Relaxed structures: R-3m B6As(10-11) on P-4m2 CdZnTe2(112) [zincblende (110)]

2 cells of B6As(10-11) on 1 of CdZnTe2(112), with [1-210] along [1-10]; the film is strained by +3.1% and +2.2% in the plane and −1.1% along its normal. The learned potential PET-MAD placed the film on the substrate, for up to three pairs of terminations. DFT then relaxed up to 6 Å on each side of the interface, with the rest of the substrate held and the rest of the film rigid, and the same atoms of each slab alone.

The interface (16 As, 96 B, 10 Cd, 20 Te and 10 Zn atoms), relaxed in r2SCAN+rVV10:
152
Lattice="6.2657 0 0 0 8.9427 0 0 0 53.76" pbc="T T F"
Te 1.535 8.486 6.597
Te 1.324 4.248 6.76
Cd 2.679 1.925 7.411
Zn 2.688 6.335 7.449
Zn 0.023 4.149 9.041
Te 4.729 6.304 9.041
Cd 0.087 8.62 9.002
Te 4.747 1.997 9.238
Te 1.564 4.096 11.225
Zn 3.133 1.951 11.339
Cd 3.133 6.423 11.339
Te 1.566 8.753 11.432
Te 4.699 1.897 13.482
Cd 0 4.228 13.575
Zn 0 8.699 13.575
Te 4.699 6.558 13.667
Te 1.566 8.645 15.717
Cd 3.133 2.033 15.81
Zn 3.133 6.504 15.81
Te 1.566 4.362 15.902
Zn 0 4.309 18.045
Te 4.699 6.45 17.953
Cd 0 8.78 18.045
Te 4.699 2.167 18.138
Te 1.566 4.255 20.188
Zn 3.133 2.114 20.28
Cd 3.133 6.585 20.28
Te 1.566 8.915 20.373
Cd 6.074 4.302 22.353
Te 4.596 1.97 22.536
Zn 0.007 8.865 22.499
Te 4.712 6.723 22.612
Te 1.628 4.48 24.466
Zn 3.087 6.662 24.706
Te 1.504 8.764 24.688
Cd 3.037 2.14 24.984
Zn 0.239 4.497 26.594
Te 4.619 6.291 26.898
Cd 0.685 7.955 27.264
Te 4.448 2.717 27.435
As 4.308 0.44 28.646
As 1.177 4.116 28.733
B 4.321 5.747 29.141
B 1.165 8.796 29.224
B 1.161 1.761 29.423
B 4.3 3.96 29.369
B 2.857 4.865 29.731
B 2.59 0.705 29.78
B 6.002 0.695 29.812
B 5.768 4.833 29.772
B 3.285 6.547 30.471
B 5.33 6.537 30.488
B 0.226 8.014 30.602
B 2.123 8.017 30.579
B 0.122 2.113 30.807
B 2.204 2.12 30.793
B 3.356 3.466 30.82
B 5.231 3.457 30.838
B 2.583 0.556 31.539
B 5.709 5.049 31.504
B 2.882 5.059 31.483
B 6.026 0.551 31.559
B 4.297 6.029 31.907
B 1.172 1.469 32.096
B 4.292 4.216 32.24
B 1.174 8.619 32.202
As 4.3 0.503 32.591
As 1.166 5.003 32.563
As 4.299 7.238 33.538
As 1.17 2.778 33.597
B 4.299 3.614 33.896
B 1.167 8.085 33.896
B 4.302 1.789 34.134
B 1.169 6.261 34.134
B 5.69 2.734 34.597
B 2.912 2.751 34.595
B 2.558 7.205 34.597
B 6.045 7.223 34.595
B 3.33 4.308 35.393
B 5.265 4.305 35.39
B 0.197 8.779 35.393
B 2.132 8.776 35.39
B 3.331 1.224 35.53
B 5.266 1.218 35.531
B 0.198 5.695 35.53
B 2.134 5.69 35.531
B 2.908 2.794 36.327
B 5.686 2.778 36.329
B 2.553 7.249 36.329
B 6.041 7.265 36.327
B 4.295 3.738 36.79
B 1.162 8.21 36.79
B 4.296 1.912 37.028
B 1.163 6.384 37.028
As 1.164 2.752 37.364
As 4.297 7.223 37.364
As 1.166 0.536 38.355
As 4.299 5.007 38.355
B 4.299 1.376 38.692
B 1.167 5.847 38.692
B 1.169 4.022 38.929
B 4.302 8.494 38.929
B 2.912 0.513 39.391
B 5.69 0.495 39.393
B 2.558 4.967 39.393
B 6.045 4.984 39.391
B 3.33 2.07 40.189
B 5.265 2.067 40.186
B 0.197 6.541 40.189
B 2.132 6.538 40.186
B 0.198 3.457 40.326
B 2.134 3.452 40.327
B 3.331 7.928 40.326
B 5.266 7.923 40.327
B 5.686 0.54 41.124
B 2.908 0.556 41.123
B 2.553 5.011 41.124
B 6.041 5.027 41.123
B 4.295 1.5 41.586
B 1.162 5.971 41.586
B 1.163 4.145 41.824
B 4.296 8.617 41.824
As 1.164 0.514 42.16
As 4.297 4.985 42.16
As 4.3 2.772 43.125
As 1.167 7.243 43.125
B 1.165 3.586 43.511
B 4.298 8.058 43.511
B 1.165 1.788 43.723
B 4.297 6.26 43.723
B 2.587 2.725 44.182
B 6.012 2.725 44.183
B 2.879 7.196 44.183
B 5.72 7.196 44.182
B 0.182 4.278 45.007
B 2.147 4.278 45.005
B 3.315 8.749 45.007
B 5.28 8.75 45.005
B 0.128 1.189 45.081
B 2.203 1.189 45.082
B 3.26 5.66 45.081
B 5.336 5.66 45.082
B 2.655 2.747 45.943
B 5.944 2.749 45.943
B 2.812 7.221 45.943
B 5.788 7.218 45.943
B 1.167 1.905 46.332
B 1.168 3.56 46.279
B 4.3 6.376 46.332
B 4.301 8.031 46.279
As 4.3 2.849 47.187
As 1.167 7.321 47.187

The strained slab of R-3m B6As(10-11) alone (16 As and 96 B atoms), relaxed in r2SCAN+rVV10:
112
Lattice="6.2657 0 0 0 8.9427 0 0 0 32" pbc="T T F"
As 4.287 1.575 6.662
As 1.153 4.016 6.657
B 1.155 0.146 7.484
B 1.154 1.958 7.538
B 4.286 5.441 7.462
B 4.287 3.639 7.566
B 2.642 0.893 7.825
B 5.933 0.892 7.825
B 2.797 4.675 7.839
B 5.777 4.676 7.838
B 3.261 6.489 8.51
B 5.311 6.491 8.51
B 0.179 8.04 8.589
B 2.131 8.04 8.589
B 0.142 2.153 8.992
B 2.166 2.154 8.992
B 3.335 3.447 9.059
B 5.24 3.448 9.059
B 5.997 0.549 9.604
B 2.578 0.55 9.604
B 2.861 5.056 9.596
B 5.712 5.058 9.595
B 4.287 6.042 9.985
B 1.155 1.413 10.216
B 1.155 8.596 10.257
B 4.287 4.264 10.371
As 4.287 0.501 10.67
As 1.153 5.011 10.665
As 4.288 7.248 11.619
As 1.155 2.764 11.69
B 4.287 3.614 11.989
B 1.154 8.086 11.989
B 4.289 1.789 12.226
B 1.157 6.261 12.226
B 5.678 2.734 12.69
B 2.9 2.751 12.688
B 2.545 7.205 12.69
B 6.033 7.223 12.688
B 3.318 4.308 13.486
B 5.252 4.305 13.483
B 0.185 8.78 13.486
B 2.12 8.777 13.483
B 3.318 1.224 13.623
B 5.254 1.219 13.624
B 0.186 5.696 13.623
B 2.121 5.69 13.624
B 2.896 2.794 14.42
B 5.674 2.779 14.421
B 2.541 7.25 14.421
B 6.029 7.266 14.42
B 4.283 3.738 14.883
B 1.15 8.21 14.883
B 4.284 1.913 15.12
B 1.151 6.384 15.12
As 1.152 2.752 15.456
As 4.285 7.224 15.456
As 1.154 0.536 16.448
As 4.287 5.008 16.448
B 4.287 1.376 16.784
B 1.154 5.847 16.784
B 1.157 4.022 17.022
B 4.289 8.494 17.022
B 2.9 0.513 17.483
B 5.678 0.496 17.486
B 2.545 4.967 17.486
B 6.033 4.984 17.483
B 3.318 2.07 18.281
B 5.252 2.067 18.279
B 0.185 6.541 18.281
B 2.12 6.538 18.279
B 0.186 3.458 18.418
B 2.121 3.452 18.42
B 3.318 7.929 18.418
B 5.254 7.923 18.42
B 5.674 0.54 19.217
B 2.896 0.556 19.215
B 2.541 5.012 19.217
B 6.029 5.027 19.215
B 4.283 1.5 19.678
B 1.15 5.971 19.678
B 1.151 4.146 19.916
B 4.284 8.617 19.916
As 1.152 0.514 20.252
As 4.285 4.986 20.252
As 4.287 2.772 21.218
As 1.155 7.244 21.218
B 1.153 3.587 21.603
B 4.286 8.058 21.603
B 1.152 1.789 21.815
B 4.285 6.26 21.815
B 2.575 2.725 22.274
B 5.999 2.725 22.275
B 2.867 7.197 22.275
B 5.707 7.197 22.274
B 0.17 4.278 23.099
B 2.135 4.279 23.098
B 3.303 8.749 23.099
B 5.268 8.75 23.098
B 0.115 1.189 23.173
B 2.191 1.189 23.174
B 3.248 5.661 23.173
B 5.324 5.661 23.174
B 2.643 2.747 24.035
B 5.932 2.749 24.035
B 2.799 7.221 24.035
B 5.776 7.218 24.035
B 1.155 1.905 24.424
B 1.156 3.56 24.372
B 4.288 6.377 24.424
B 4.288 8.031 24.372
As 4.288 2.849 25.279
As 1.155 7.321 25.279
